Relaxed crystal structures

Na3ScBr6 (P21/c), relaxed in r2SCAN+rVV10:
{"group": "P2_1/n", "cell": {"a": 6.934, "b": 7.528, "c": 10.39, "beta": 90.34}, "sites": [["Sc", "2a", 0, 0, 0], ["Na", "2d", 0, 0, 0.5], ["Na", "4e", 0.54, 0.9014, 0.2482], ["Br", "4e", 0.1434, 0.048, 0.236], ["Br", "4e", 0.6875, 0.1743, 0.0683], ["Br", "4e", 0.161, 0.3032, 0.9281]]}

K3ScBr6 (P21/c), relaxed in r2SCAN+rVV10:
{"group": "P2_1/n", "cell": {"a": 7.412, "b": 8.155, "c": 10.902, "beta": 90.79}, "sites": [["Sc", "2a", 0, 0, 0], ["K", "2d", 0, 0, 0.5], ["K", "4e", 0.5374, 0.9081, 0.252], ["Br", "4e", 0.1255, 0.0408, 0.2264], ["Br", "4e", 0.7037, 0.1648, 0.0557], ["Br", "4e", 0.1536, 0.282, 0.9347]]}

Rb3ScBr6 (P21/c), relaxed in r2SCAN+rVV10:
{"group": "P2_1/c", "cell": {"a": 13.731, "b": 8.162, "c": 12.891, "beta": 107.91}, "sites": [["Rb", "4e", 0.0974, -0.0465, 0.3589], ["Rb", "4e", 0.3183, 0.5713, 0.6154], ["Rb", "4e", 0.3165, 0.067, 0.7642], ["Sc", "2a", 0, 0, 0], ["Sc", "2d", 0.5, 0, 0.5], ["Br", "4e", 0.1207, 0.0003, 0.8771], ["Br", "4e", 0.0961, 0.7298, 0.105], ["Br", "4e", 0.1268, 0.189, 0.1458], ["Br", "4e", 0.3528, 0.7064, 0.8941], ["Br", "4e", 0.3509, 0.2011, 0.5081], ["Br", "4e", 0.4991, 0.1349, 0.3116]]}

Cs3ScBr6 (R-3c), relaxed in r2SCAN+rVV10:
{"group": "R-3c", "cell": {"a": 13.295, "c": 16.184}, "sites": [["Cs", "18e", 0.3605, 0, 0.25], ["Sc", "6b", 0, 0, 0], ["Br", "36f", 0.1703, 0.0169, 0.0963]]}

Na3ScCl6 (P63/mcm), relaxed in r2SCAN+rVV10:
{"group": "P6_3/mcm", "cell": {"a": 6.726, "c": 24.927}, "sites": [["Na", "12k", 0.3408, 0, 0.0654], ["Sc", "4e", 0, 0, 0.1853], ["Cl", "12k", 0.6907, 0, 0.13], ["Cl", "6g", 0.2844, 0, 0.25], ["Cl", "4d", "1/3", "2/3", 0], ["Cl", "2b", 0, 0, 0]]}

Li3ScCl6 (P63/mcm), relaxed in r2SCAN+rVV10:
{"group": "P6_3/mcm", "cell": {"a": 6.248, "c": 23.9}, "sites": [["Li", "12k", 0.3314, 0, 0.0614], ["Sc", "4e", 0, 0, 0.1827], ["Cl", "12k", 0.6776, 0, 0.122], ["Cl", "6g", 0.3056, 0, 0.25], ["Cl", "4d", "1/3", "2/3", 0], ["Cl", "2b", 0, 0, 0]]}

Na3ScCl6 (P-31c), no spin, relaxed in r2SCAN+rVV10:
{"group": "P-31c", "cell": {"a": 6.848, "c": 11.949}, "sites": [["Sc", "2c", "1/3", "2/3", 0.25], ["Na", "4f", "1/3", "2/3", 0.5445], ["Na", "2b", 0, 0, 0], ["Cl", "12i", 0.3163, 0.3645, 0.1268]]}

Na3ScCl6 (C2/m), no spin, relaxed in r2SCAN+rVV10:
{"group": "C2/m", "cell": {"a": 6.798, "b": 11.64, "c": 6.459, "beta": 110.52}, "sites": [["Sc", "2a", 0, 0, 0], ["Na", "2d", 0, 0.5, 0.5], ["Na", "4h", 0, 0.1765, 0.5], ["Cl", "4i", 0.7764, 0, 0.2328], ["Cl", "8j", 0.2308, 0.1537, 0.2373]]}

Na3ScCl6 (P1), relaxed in r2SCAN+rVV10:
{"group": "P1", "cell": {"a": 6.786, "b": 6.789, "c": 18.582, "alpha": 93.66, "beta": 82.94, "gamma": 120}, "sites": [["Na", "1a", 0.3117, 0, 0.088], ["Na", "1a", 0.9682, 0.3422, 0.0878], ["Na", "1a", 0.6229, 0.656, 0.0881], ["Na", "1a", 0.7915, -0.0035, 0.6143], ["Na", "1a", 0.1448, 0.6626, 0.5539], ["Na", "1a", 0.4682, 0.3298, 0.585], ["Na", "1a", 0.0208, 0.6685, 0.9277], ["Na", "1a", 0.697, -0.0008, 0.9055], ["Na", "1a", 0.3608, 0.3302, 0.9019], ["Sc", "1a", 0.914, -0.0007, 0.2488], ["Sc", "1a", 0.855, -0.0045, 0.4239], ["Sc", "1a", 0.0811, 0.6644, 0.7465], ["Cl", "1a", 0.1613, -0.0137, 0.336], ["Cl", "1a", 0.8946, 0.2845, 0.3373], ["Cl", "1a", 0.5974, 0.7201, 0.3359], ["Cl", "1a", 0.6328, 0.0011, 0.1748], ["Cl", "1a", 0.9382, 0.6927, 0.1729], ["Cl", "1a", 0.2458, 0.3057, 0.175], ["Cl", "1a", 0.5443, 0.0199, 0.5018], ["Cl", "1a", 0.8047, 0.6867, 0.5014], ["Cl", "1a", 0.1381, 0.28, 0.5018], ["Cl", "1a", 0.3911, 0.6417, 0.6672], ["Cl", "1a", 0.1292, 0.9694, 0.6673], ["Cl", "1a", 0.8019, 0.3799, 0.6671], ["Cl", "1a", 0.7569, 0.6702, 0.8261], ["Cl", "1a", 0.0483, 0.3629, 0.8264], ["Cl", "1a", 0.3587, 0.9616, 0.8261], ["Cl", "1a", -0.0013, 0.0117, -0.0009], ["Cl", "1a", 0.3381, 0.6658, 0.0004], ["Cl", "1a", 0.6545, 0.3254, 0.0004]]}

Na3ScCl6 (P1), relaxed in r2SCAN+rVV10:
{"group": "P1", "cell": {"a": 6.805, "b": 6.802, "c": 24.52, "alpha": 92.59, "beta": 84.83, "gamma": 120.01}, "sites": [["Na", "1a", 0.319, 0, 0.0663], ["Na", "1a", 0.9781, 0.3451, 0.0665], ["Na", "1a", 0.6325, 0.6556, 0.0665], ["Na", "1a", 0.8405, 0, 0.4621], ["Na", "1a", 0.1885, 0.667, 0.4178], ["Na", "1a", 0.5134, 0.3331, 0.443], ["Na", "1a", 0.0935, 0.6666, 0.7096], ["Na", "1a", 0.7744, 0, 0.6656], ["Na", "1a", 0.4347, 0.3334, 0.6853], ["Na", "1a", 0.6864, 0.0005, 0.9459], ["Na", "1a", 0.0223, 0.6689, 0.9289], ["Na", "1a", 0.3546, 0.3314, 0.9259], ["Sc", "1a", 0.9356, 0.0002, 0.1877], ["Sc", "1a", 0.8873, -0.0001, 0.32], ["Sc", "1a", 0.1408, 0.6667, 0.5639], ["Sc", "1a", 0.728, 0.0001, 0.809], ["Cl", "1a", 0.1867, 0.9885, 0.2545], ["Cl", "1a", 0.9223, 0.287, 0.2535], ["Cl", "1a", 0.6241, 0.7245, 0.2534], ["Cl", "1a", 0.6501, 0.0015, 0.1304], ["Cl", "1a", 0.9537, 0.6937, 0.1318], ["Cl", "1a", 0.2616, 0.3055, 0.132], ["Cl", "1a", 0.5841, 0.0258, 0.3783], ["Cl", "1a", 0.8417, 0.6902, 0.3786], ["Cl", "1a", 0.1773, 0.2839, 0.3787], ["Cl", "1a", 0.4472, 0.6511, 0.5036], ["Cl", "1a", 0.176, 0.9691, 0.5036], ["Cl", "1a", 0.8579, 0.3797, 0.5036], ["Cl", "1a", 0.8184, 0.6502, 0.6244], ["Cl", "1a", 0.1378, 0.3803, 0.6244], ["Cl", "1a", 0.4075, 0.9696, 0.6244], ["Cl", "1a", 0.0542, 0.024, 0.7493], ["Cl", "1a", 0.7233, 0.2828, 0.7492], ["Cl", "1a", 0.4646, 0.6936, 0.7492], ["Cl", "1a", 0.4065, 0.9932, 0.8694], ["Cl", "1a", 0.7143, 0.7034, 0.8691], ["Cl", "1a", 0.0041, 0.304, 0.8691], ["Cl", "1a", 0.0118, 0.0021, -0.0006], ["Cl", "1a", 0.3249, 0.6581, 0.0004], ["Cl", "1a", 0.6652, 0.3419, 0.0004]]}

Na3ScCl6 (R-3), relaxed in r2SCAN+rVV10:
{"group": "R-3", "cell": {"a": 6.893, "c": 17.678}, "sites": [["Sc", "3a", 0, 0, 0], ["Na", "3b", 0, 0, 0.5], ["Na", "6c", 0, 0, 0.2023], ["Cl", "18f", 0.2779, 0.973, 0.0827]]}

K3ScBr6 (R-3), relaxed in r2SCAN+rVV10:
{"group": "R-3", "cell": {"a": 8.069, "c": 18.394}, "sites": [["Sc", "3a", 0, 0, 0], ["K", "3b", 0, 0, 0.5], ["K", "6c", 0, 0, 0.2278], ["Br", "18f", 0.2448, 0.9574, 0.0828]]}

K3ScBr6 (C2/c), relaxed in r2SCAN+rVV10:
{"group": "C2/c", "cell": {"a": 14.125, "b": 7.863, "c": 13.006, "beta": 110.63}, "sites": [["K", "4e", 0, 0.2308, 0.25], ["K", "8f", 0.145, 0.335, 0.6272], ["Sc", "4c", 0.25, 0.25, 0], ["Br", "8f", 0.0829, 0.2571, 0.0509], ["Br", "8f", 0.1541, 0.0739, 0.8221], ["Br", "8f", 0.1898, 0.4615, 0.3872]]}
